Relaxed structures: Pm-3m BaZrO3(110) on Fm-3m PbF2(110)

3 cells of BaZrO3(110) on 3 of PbF2(110), with [1-11] along [1-1-2]; the film is strained by −0.7% and −0.7% in the plane and +0.5% along its normal. The learned potential PET-MAD placed the film on the substrate, for up to three pairs of terminations. DFT then relaxed up to 6 Å on each side of the interface, with the rest of the substrate held and the rest of the film rigid, and the same atoms of each slab alone.

The interface (21 Ba, 54 F, 63 O, 27 Pb and 21 Zr atoms), relaxed in r2SCAN+rVV10:
186
Lattice="4.1675 5.8937 0 -8.335 5.8937 0 0 0 51.84" pbc="T T F"
Pb -4.185 5.891 6.628
Pb -0.018 5.891 6.628
Pb 4.15 5.891 6.628
F -6.251 4.497 6.67
F -2.084 4.497 6.67
F 2.084 4.497 6.67
F -6.249 7.282 6.692
F -2.082 7.282 6.692
F 2.086 7.282 6.692
F -0.001 1.4 8.532
Pb -2.087 2.947 8.509
Pb 2.08 2.947 8.509
F -4.171 4.49 8.527
F -0.004 4.49 8.527
F -4.168 7.294 8.532
F -0.001 7.294 8.532
Pb -2.087 8.841 8.509
F -4.171 10.384 8.527
F -6.248 4.429 10.739
F -2.081 4.429 10.739
F 2.087 4.429 10.739
F -6.252 7.351 10.746
F -2.084 7.351 10.746
F 2.083 7.351 10.746
Pb -4.172 5.891 10.753
Pb -0.005 5.891 10.753
Pb 4.163 5.891 10.753
F 0 1.473 12.81
Pb -2.084 2.947 12.81
Pb 2.084 2.947 12.81
F -4.168 4.42 12.81
F 0 4.42 12.81
F -4.168 7.367 12.81
F 0 7.367 12.81
Pb -2.084 8.841 12.81
F -4.168 10.314 12.81
Pb 0 0 14.894
F -2.084 1.473 14.894
F -6.251 4.42 14.894
F -2.084 4.42 14.894
F 2.084 4.42 14.894
Pb -4.167 5.894 14.894
Pb 0 5.894 14.894
F -6.251 7.367 14.894
F -2.084 7.367 14.894
F 0 1.473 16.978
Pb -2.084 2.947 16.978
Pb 2.084 2.947 16.978
F -4.168 4.42 16.978
F 0 4.42 16.978
F -4.168 7.367 16.978
F 0 7.367 16.978
Pb -2.084 8.841 16.978
F -4.168 10.314 16.978
Pb -4.138 5.933 19.038
Pb -0.023 0.043 19.078
F -2.001 1.457 19.062
F -2.197 4.421 19.088
F 2.18 4.372 19.117
Pb -0.017 5.852 19.138
F -2.035 7.344 19.078
F -6.405 7.479 19.116
F -2.055 10.178 19.156
F -4.128 7.998 20.392
F -0.077 4.245 20.877
F -0.083 7.448 20.983
F 0.078 1.599 21.092
F -4.198 4.476 21.131
Pb -6.206 8.887 21.078
Pb -2.012 8.883 21.052
Pb -2.142 2.83 21.208
F -3.916 10.508 21.389
F -5.982 6.538 22.089
F 2.201 6.152 22.156
Pb -3.73 6.085 22.92
Pb -8.094 6.177 23.033
F -2.49 4.193 23.253
Pb 0.444 5.352 23.529
F -0.655 2.414 24.736
O 1.9 3.991 24.668
O -4.729 5.523 24.728
F -2.153 6.617 24.803
O 0.838 7.138 24.826
F -3.434 10.233 24.796
Ba -2.698 3.896 25.871
Zr 0.82 3.091 26.131
O -6.883 6.989 26.131
O -0.242 4.916 26.238
Zr -6.082 5.04 26.168
Zr -0.594 6.998 26.243
Ba -4.069 7.995 26.23
Ba 2.884 6.023 26.27
O -1.275 8.959 26.294
O -0.627 2.506 27.642
O 2.142 3.571 27.618
O -3.415 10.424 27.628
O -4.849 5.559 27.68
O -2.091 6.563 27.669
O 0.749 7.376 27.709
Zr -1.999 2.087 29.144
O -2.731 4.028 29.141
Ba 0.055 5.006 29.148
Zr -3.396 5.993 29.141
Ba -6.872 6.992 29.14
O -4.139 7.968 29.142
O 2.841 5.992 29.162
Ba -1.312 8.955 29.158
Zr -4.777 9.94 29.157
O -0.63 2.564 30.636
O 2.148 3.546 30.636
O -4.798 5.511 30.636
O -2.02 6.493 30.636
O 0.759 7.476 30.636
O -3.409 10.422 30.636
Zr 0.759 3.055 32.127
Ba -2.714 4.037 32.127
Zr -6.187 5.02 32.127
O 0.064 5.02 32.127
Ba 2.842 6.002 32.127
O -6.882 6.984 32.127
Zr -0.631 6.984 32.127
Ba -4.103 7.967 32.127
O -1.325 8.949 32.127
O -0.63 2.564 33.618
O 2.148 3.546 33.618
O -4.798 5.511 33.618
O -2.02 6.493 33.618
O 0.759 7.476 33.618
O -3.409 10.422 33.618
Zr -2.02 2.073 35.109
O -2.714 4.037 35.109
Ba 0.064 5.02 35.109
Zr -3.409 6.002 35.109
O 2.842 6.002 35.109
Ba -6.882 6.984 35.109
O -4.103 7.967 35.109
Ba -1.325 8.949 35.109
Zr -4.798 9.931 35.109
O -0.63 2.564 36.6
O 2.148 3.546 36.6
O -4.798 5.511 36.6
O -2.02 6.493 36.6
O 0.759 7.476 36.6
O -3.409 10.422 36.6
Zr 0.759 3.055 38.091
Ba -2.714 4.037 38.091
Zr -6.187 5.02 38.091
O 0.064 5.02 38.091
Ba 2.842 6.002 38.091
O -6.882 6.984 38.091
Zr -0.631 6.984 38.091
Ba -4.103 7.967 38.091
O -1.325 8.949 38.091
O -0.63 2.564 39.581
O 2.148 3.546 39.581
O -4.798 5.511 39.581
O -2.02 6.493 39.581
O 0.759 7.476 39.581
O -3.409 10.422 39.581
Ba 0.07 5.024 41.037
Ba -6.876 6.989 41.037
Ba -1.32 8.954 41.037
Zr -1.987 2.088 41.087
O -2.735 4.032 41.084
Zr -3.376 6.017 41.087
O 2.822 5.996 41.084
O -4.124 7.961 41.084
Zr -4.765 9.946 41.087
O 1.977 3.485 42.389
O -4.969 5.449 42.389
O 0.588 7.414 42.389
O -0.751 2.522 42.684
O -2.141 6.451 42.684
O -3.53 10.38 42.684
Zr 0.969 3.132 44.04
Zr -5.977 5.097 44.04
Zr -0.42 7.062 44.04
Ba -2.661 4.06 44.094
Ba 2.895 6.025 44.094
Ba -4.051 7.989 44.094
O -0.104 4.962 44.187
O -7.05 6.927 44.187
O -1.493 8.891 44.187
O 2.479 3.664 45.103
O -4.467 5.628 45.103
O 1.09 7.593 45.103

The strained slab of Pm-3m BaZrO3(110) alone (21 Ba, 63 O and 21 Zr atoms), relaxed in r2SCAN+rVV10:
105
Lattice="4.1675 5.8937 0 -8.335 5.8937 0 0 0 33.6" pbc="T T F"
O 2.466 3.658 6.811
O -4.48 5.622 6.811
O 1.077 7.587 6.811
O -0.102 4.96 7.731
O -7.048 6.924 7.731
O -1.491 8.889 7.732
Ba -2.662 4.054 7.801
Ba 2.894 6.019 7.801
Ba -4.051 7.984 7.801
Zr 0.962 3.126 7.879
Zr -5.984 5.09 7.879
Zr -0.427 7.055 7.879
O -0.75 2.52 9.224
O -2.139 6.449 9.224
O -3.528 10.379 9.224
O 1.977 3.483 9.528
O -4.969 5.449 9.528
O 0.588 7.412 9.528
Zr -1.986 2.083 10.823
O -2.727 4.031 10.829
Zr -3.375 6.012 10.823
O 2.829 5.995 10.829
O -4.116 7.96 10.829
Zr -4.764 9.941 10.823
Ba 0.071 5.021 10.873
Ba -6.875 6.985 10.873
Ba -1.318 8.95 10.873
O -0.627 2.563 12.328
O 2.151 3.545 12.328
O -4.795 5.51 12.328
O -2.016 6.492 12.328
O 0.762 7.474 12.328
O -3.405 10.421 12.328
Zr 0.762 3.054 13.819
Ba -2.711 4.036 13.819
Zr -6.184 5.019 13.819
O 0.067 5.019 13.819
Ba 2.846 6.001 13.819
O -6.878 6.983 13.819
Zr -0.627 6.983 13.819
Ba -4.1 7.965 13.819
O -1.322 8.948 13.819
O -0.627 2.563 15.31
O 2.151 3.545 15.31
O -4.795 5.51 15.31
O -2.016 6.492 15.31
O 0.762 7.474 15.31
O -3.405 10.421 15.31
Zr -2.016 2.072 16.801
O -2.711 4.036 16.801
Ba 0.067 5.019 16.801
Zr -3.405 6.001 16.801
O 2.846 6.001 16.801
Ba -6.878 6.983 16.801
O -4.1 7.965 16.801
Ba -1.322 8.948 16.801
Zr -4.795 9.93 16.801
O -0.627 2.563 18.292
O 2.151 3.545 18.292
O -4.795 5.51 18.292
O -2.016 6.492 18.292
O 0.762 7.474 18.292
O -3.405 10.421 18.292
Zr 0.762 3.054 19.783
Ba -2.711 4.036 19.783
Zr -6.184 5.019 19.783
O 0.067 5.019 19.783
Ba 2.846 6.001 19.783
O -6.878 6.983 19.783
Zr -0.627 6.983 19.783
Ba -4.1 7.965 19.783
O -1.322 8.948 19.783
O -0.627 2.563 21.273
O 2.151 3.545 21.273
O -4.795 5.51 21.273
O -2.016 6.492 21.273
O 0.762 7.474 21.273
O -3.405 10.421 21.273
Ba 0.073 5.023 22.729
Ba -6.873 6.988 22.729
Ba -1.316 8.952 22.729
Zr -1.983 2.086 22.779
O -2.732 4.03 22.776
Zr -3.372 6.016 22.779
O 2.825 5.995 22.776
O -4.121 7.959 22.776
Zr -4.762 9.945 22.779
O 1.98 3.483 24.081
O -4.965 5.448 24.081
O 0.591 7.412 24.081
O -0.748 2.521 24.376
O -2.137 6.45 24.376
O -3.526 10.379 24.376
Zr 0.972 3.131 25.732
Zr -5.973 5.096 25.732
Zr -0.417 7.06 25.732
Ba -2.658 4.059 25.786
Ba 2.898 6.023 25.786
Ba -4.047 7.988 25.786
O -0.101 4.961 25.879
O -7.047 6.925 25.879
O -1.49 8.89 25.879
O 2.482 3.662 26.795
O -4.464 5.627 26.795
O 1.093 7.592 26.795
